Relaxed structures: I41/amd Mo2N(001) on Fm-3m CoO(100)

2 cells of Mo2N(001) on 2 of CoO(100), with [1-10] along [01-1]; the film is strained by −0.9% and −1.0% in the plane and +1.1% along its normal. The learned potential PET-MAD placed the film on the substrate, for up to three pairs of terminations. DFT then relaxed up to 6 Å on each side of the interface, with the rest of the substrate held and the rest of the film rigid, and the same atoms of each slab alone.

The strained slab of I41/amd Mo2N(001) alone (24 Mo and 12 N atoms), relaxed in r2SCAN+rVV10:
36
Lattice="0 5.9572 0 -5.9647 0 0 0 0 24" pbc="T T F"
N -5.881 2.897 6.754
N -2.899 5.875 6.754
Mo -4.391 1.406 7.053
Mo -1.404 1.403 7.121
Mo -4.386 4.382 7.121
Mo -1.408 4.384 7.053
Mo -2.896 2.893 8.79
Mo -5.879 5.872 8.79
Mo -5.88 2.897 8.928
Mo -2.898 5.875 8.928
N -4.389 1.406 9.074
N -1.407 4.385 9.074
Mo -1.406 1.406 10.947
N -2.897 2.894 10.938
Mo -4.388 4.384 10.947
N -5.88 5.872 10.938
Mo -4.394 1.41 11.188
Mo -1.412 4.388 11.188
Mo -5.874 2.891 12.827
Mo -2.892 5.87 12.827
N -1.414 1.415 13.024
N -4.397 4.393 13.024
Mo -2.907 2.899 13.079
Mo -5.89 5.878 13.079
N -5.881 2.891 14.914
N -2.899 5.87 14.914
Mo -4.401 1.415 15.044
Mo -1.418 4.394 15.044
Mo -1.418 1.415 15.161
Mo -4.401 4.394 15.161
Mo -2.85 2.846 16.89
Mo -5.933 2.943 16.92
Mo -5.833 5.825 16.89
Mo -2.95 5.921 16.92
N -4.446 1.458 17.237
N -1.463 4.436 17.237
